Relaxed structures from a DFT study of C on O's site next to C on O's site in Ga2O3 (C2/m); at a 3-fold site of O

They can include metastable forms, forms that only their symmetry keeps from distorting, and reference structures, such as a clean host or a free molecule. Many lattices were held, and may come from another functional. Learned potentials proposed many of the starting structures, and made any amorphous part.

A supercell with the defect (2 C, 32 Ga and 46 O atoms, charge +2), relaxed in r2SCAN:
80
Lattice="-7.5171 -1.5199 5.6388 -6.1283 7.5996 -0.0022 -4.7395 -7.5996 -5.6432" pbc="T T T"
O -8.835 -3.018 -5.29
Ga -6.95 -6.09 -4.552
Ga -6.928 -3.026 -4.599
O -5.038 -6.087 -4.258
O -11.151 -1.52 -4.241
Ga -4.048 -4.553 -4.009
Ga -10.152 0 -3.965
Ga -10.14 -3.026 -3.948
O -7.334 -4.555 -3.464
O -7.375 -7.59 -3.389
O -7.324 -1.528 -3.411
O -9.687 -6.098 -2.237
O -9.668 -3.036 -2.164
O -9.629 -0.016 -2.211
O -9.694 3.049 -2.237
O -3.586 -1.564 -2.144
Ga -6.807 -4.581 -1.714
Ga -6.825 -1.522 -1.651
Ga -12.978 -0.002 -1.652
Ga -6.774 1.542 -1.723
Ga -12.955 -3.03 -1.628
O -11.958 -4.552 -1.368
O -5.818 0.007 -1.369
O -11.95 1.505 -1.388
O -5.786 3.063 -1.445
O -5.865 -3.054 -1.329
O -11.956 -1.506 -1.346
Ga -10.035 -7.603 -1.056
Ga -10.069 -4.598 -1.098
Ga -10.043 1.537 -1.126
Ga -3.935 -3.087 -1.025
Ga -10.055 -1.512 -1.048
Ga -3.958 -0.129 -0.897
O -8.172 -4.613 -0.425
O -8.126 1.599 -0.442
O -14.297 -3.04 -0.338
O -14.297 -0.007 -0.34
O -8.154 4.564 -0.347
O -8.129 -1.501 -0.232
O -2.05 -0.058 -0.177
O -10.228 -6.066 0.326
O -16.367 -1.527 0.338
O -10.165 0.036 0.284
O -4.111 1.502 0.289
O -10.17 -2.956 0.434
O -4.121 -1.571 0.413
O -10.22 3.039 0.351
Ga -8.258 0.195 0.836
Ga -8.281 -3.207 0.856
Ga -14.49 -1.543 1.045
Ga -14.5 1.487 1.036
Ga -8.302 3.112 1.032
Ga -8.33 6.072 1.14
O -12.584 1.552 1.336
O -12.548 -4.541 1.379
O -6.489 -3.035 1.434
O -12.574 -1.529 1.381
Ga -11.623 0.019 1.434
O -6.46 -0.016 1.404
O -6.385 3.06 1.35
Ga -5.433 1.52 1.645
Ga -11.548 -3.034 1.71
Ga -5.454 -1.533 1.704
Ga -11.548 3.048 1.665
O -8.609 1.562 2.139
O -8.715 -4.55 2.172
O -14.847 -0.011 2.185
O -8.695 4.56 2.242
C -9.728 -0.77 3.066
C -10.747 -0.071 3.237
O -11.068 3.054 3.434
O -11.067 6.075 3.446
Ga -8.216 1.534 3.944
Ga -14.369 3.048 3.952
Ga -8.216 -1.485 4.195
O -13.378 4.592 4.188
O -7.201 0.02 4.265
Ga -11.441 1.592 4.648
Ga -11.441 4.573 4.595
O -9.552 1.518 5.27

A supercell with the defect (2 C, 32 Ga and 46 O atoms, charge +2), relaxed in HSE06:
80
Lattice="-7.5171 -1.5199 5.6388 -6.1283 7.5996 -0.0022 -4.7395 -7.5996 -5.6432" pbc="T T T"
O -8.833 -3.016 -5.278
Ga -6.919 -3.024 -4.598
Ga -6.947 -6.089 -4.542
O -5.03 -6.085 -4.263
O -11.145 -1.519 -4.245
Ga -10.15 -3.027 -3.952
Ga -10.155 0.001 -3.969
O -7.304 -4.553 -3.462
O -7.349 -7.587 -3.376
O -7.296 -1.527 -3.41
O -9.712 -6.103 -2.243
O -9.698 -3.041 -2.167
O -9.654 -0.019 -2.215
O -9.719 3.047 -2.24
O -3.608 -1.564 -2.138
Ga -6.798 -4.58 -1.711
Ga -6.812 -1.521 -1.652
Ga -6.762 1.543 -1.725
Ga -12.947 -3.033 -1.622
Ga -12.97 -0.002 -1.642
O -11.966 -4.561 -1.368
O -5.816 0.009 -1.366
O -11.954 1.506 -1.383
O -5.789 3.064 -1.44
O -5.867 -3.054 -1.325
O -11.96 -1.509 -1.339
Ga -10.041 -7.605 -1.059
Ga -10.076 -4.608 -1.11
Ga -10.057 -1.516 -1.05
Ga -10.045 1.535 -1.136
Ga -3.935 -3.091 -1.024
Ga -3.961 -0.134 -0.884
O -8.126 1.596 -0.459
O -8.177 -4.611 -0.441
O -8.157 4.558 -0.356
O -14.298 -3.038 -0.346
O -14.301 -0.008 -0.349
O -8.126 -1.501 -0.248
O -2.052 -0.057 -0.165
O -10.224 -6.066 0.332
O -16.364 -1.528 0.345
O -10.158 0.034 0.284
O -4.11 1.502 0.301
O -4.122 -1.567 0.429
O -10.219 3.043 0.362
O -10.161 -2.948 0.451
Ga -8.279 -3.219 0.844
Ga -8.251 0.204 0.815
Ga -14.482 -1.544 1.046
Ga -14.497 1.48 1.037
Ga -8.304 3.117 1.035
Ga -8.327 6.078 1.153
O -12.574 1.545 1.328
O -6.383 3.058 1.345
O -12.536 -4.535 1.374
O -6.491 -3.038 1.426
O -12.562 -1.525 1.376
Ga -11.614 0.018 1.428
O -6.461 -0.018 1.396
Ga -11.568 -6.07 1.624
Ga -5.443 1.518 1.641
Ga -11.546 -3.029 1.715
Ga -5.467 -1.536 1.7
Ga -11.557 3.045 1.663
O -8.591 1.559 2.132
O -8.689 -4.559 2.17
O -14.821 -0.015 2.186
O -8.667 4.565 2.247
C -9.743 -0.769 3.095
C -10.753 -0.061 3.243
O -11.096 3.059 3.433
O -11.098 6.075 3.442
Ga -8.221 1.527 3.938
Ga -14.367 3.047 3.951
Ga -8.219 -1.485 4.216
O -13.392 4.594 4.192
O -7.211 0.017 4.269
Ga -11.446 4.577 4.593
Ga -11.446 1.603 4.659
O -9.556 1.525 5.262

A supercell with the defect (2 C, 32 Ga and 46 O atoms, charge +2), relaxed in PBEsol:
80
Lattice="-7.5171 -1.5199 5.6388 -6.1283 7.5996 -0.0022 -4.7395 -7.5996 -5.6432" pbc="T T T"
O -8.835 -3.022 -5.294
Ga -6.926 -3.027 -4.599
Ga -6.947 -6.089 -4.547
O -5.033 -6.085 -4.256
O -11.146 -1.521 -4.243
Ga -4.047 -4.551 -4.008
Ga -10.14 -3.028 -3.951
Ga -10.151 0 -3.965
O -7.338 -4.555 -3.464
O -7.379 -7.59 -3.385
O -7.331 -1.529 -3.413
O -9.682 -6.099 -2.237
O -9.664 -3.037 -2.167
O -9.624 -0.017 -2.211
O -9.686 3.051 -2.237
O -3.573 -1.556 -2.143
Ga -6.803 -4.58 -1.716
Ga -6.822 -1.522 -1.656
Ga -6.773 1.543 -1.725
Ga -12.955 -3.031 -1.629
Ga -12.975 -0.001 -1.65
O -11.963 -4.555 -1.369
O -5.82 0.008 -1.369
O -11.951 1.506 -1.387
O -5.791 3.064 -1.445
O -5.864 -3.052 -1.33
O -11.959 -1.508 -1.345
Ga -10.035 -7.605 -1.059
Ga -10.071 -4.599 -1.105
Ga -10.057 -1.514 -1.052
Ga -10.043 1.537 -1.132
Ga -3.933 -3.085 -1.027
Ga -3.961 -0.126 -0.894
O -8.172 -4.614 -0.429
O -8.127 1.598 -0.441
O -14.297 -3.04 -0.337
O -14.297 -0.008 -0.338
O -8.154 4.565 -0.346
O -8.128 -1.502 -0.234
O -2.049 -0.055 -0.171
O -10.228 -6.066 0.325
O -16.367 -1.528 0.336
O -10.165 0.031 0.286
O -4.113 1.501 0.292
O -10.169 -2.956 0.433
O -4.121 -1.572 0.413
O -10.22 3.038 0.35
Ga -8.257 0.193 0.835
Ga -8.278 -3.21 0.853
Ga -14.489 -1.543 1.048
Ga -14.501 1.485 1.039
Ga -8.302 3.111 1.035
Ga -8.327 6.073 1.147
O -12.582 1.55 1.335
O -12.544 -4.538 1.382
O -6.487 -3.038 1.433
O -12.571 -1.527 1.386
Ga -11.621 0.02 1.44
O -6.46 -0.018 1.407
O -6.386 3.058 1.353
Ga -5.436 1.518 1.648
Ga -11.545 -3.032 1.713
Ga -5.455 -1.535 1.704
Ga -11.549 3.046 1.664
O -8.62 1.557 2.14
O -8.722 -4.551 2.17
O -14.854 -0.013 2.186
O -8.701 4.56 2.242
C -9.732 -0.76 3.087
C -10.759 -0.054 3.25
O -11.063 3.054 3.432
O -11.061 6.073 3.444
Ga -8.216 1.529 3.943
Ga -14.371 3.049 3.949
Ga -8.219 -1.485 4.191
O -13.382 4.594 4.181
O -7.202 0.017 4.264
Ga -11.441 1.585 4.638
Ga -11.444 4.572 4.592
O -9.55 1.517 5.271

A supercell with the defect (2 C, 32 Ga and 46 O atoms, charge +2), relaxed in RPBE:
80
Lattice="-7.5171 -1.5199 5.6388 -6.1283 7.5996 -0.0022 -4.7395 -7.5996 -5.6432" pbc="T T T"
O -8.846 -3.025 -5.311
Ga -6.953 -6.087 -4.553
Ga -6.943 -3.03 -4.59
O -5.041 -6.085 -4.241
O -11.152 -1.522 -4.228
Ga -4.043 -4.552 -4.001
Ga -10.147 0 -3.958
Ga -10.128 -3.027 -3.945
O -7.394 -4.558 -3.459
O -7.424 -7.589 -3.395
O -7.388 -1.532 -3.404
O -9.632 -6.092 -2.238
O -9.613 -3.03 -2.168
O -3.522 -1.559 -2.156
O -9.577 -0.016 -2.211
O -9.635 3.053 -2.241
Ga -6.815 -4.579 -1.719
Ga -6.843 -1.523 -1.653
Ga -12.987 0.002 -1.664
Ga -6.783 1.538 -1.723
Ga -12.964 -3.027 -1.634
O -5.785 3.061 -1.464
O -11.954 -4.546 -1.373
O -11.957 -1.503 -1.355
O -5.819 0.001 -1.382
O -11.946 1.506 -1.399
O -5.862 -3.05 -1.341
Ga -10.024 -7.603 -1.066
Ga -10.06 -4.588 -1.101
Ga -10.054 -1.51 -1.055
Ga -10.033 1.54 -1.132
Ga -3.929 -3.082 -1.035
Ga -3.952 -0.123 -0.919
O -8.16 -4.611 -0.406
O -8.116 1.596 -0.418
O -14.288 -3.042 -0.324
O -14.284 -0.006 -0.325
O -8.143 4.57 -0.333
O -8.125 -1.5 -0.206
O -2.034 -0.055 -0.19
O -10.241 -6.065 0.316
O -16.381 -1.527 0.324
O -10.179 0.033 0.285
O -4.12 1.5 0.272
O -10.228 3.034 0.337
O -10.185 -2.957 0.422
O -4.129 -1.573 0.395
Ga -8.288 -3.195 0.88
Ga -8.27 0.184 0.871
Ga -8.305 3.11 1.042
Ga -14.507 -1.542 1.058
Ga -14.514 1.493 1.05
Ga -8.333 6.071 1.141
O -12.561 -4.544 1.399
O -12.59 -1.531 1.41
Ga -11.636 0.018 1.439
O -6.464 -0.015 1.432
O -12.593 1.556 1.359
O -6.387 3.058 1.367
O -6.489 -3.035 1.455
Ga -11.548 -3.037 1.712
Ga -5.444 -1.532 1.707
Ga -5.421 1.52 1.651
Ga -11.537 3.048 1.667
O -8.776 -4.538 2.183
O -14.908 -0.009 2.196
O -8.664 1.566 2.155
O -8.748 4.561 2.245
C -9.716 -0.774 3.021
C -10.733 -0.067 3.241
O -11.004 3.046 3.424
O -11.007 6.071 3.44
Ga -8.214 1.535 3.948
Ga -14.377 3.045 3.951
Ga -8.211 -1.492 4.16
O -7.193 0.016 4.244
O -13.368 4.586 4.162
Ga -11.432 1.572 4.617
Ga -11.433 4.566 4.584
O -9.54 1.507 5.281
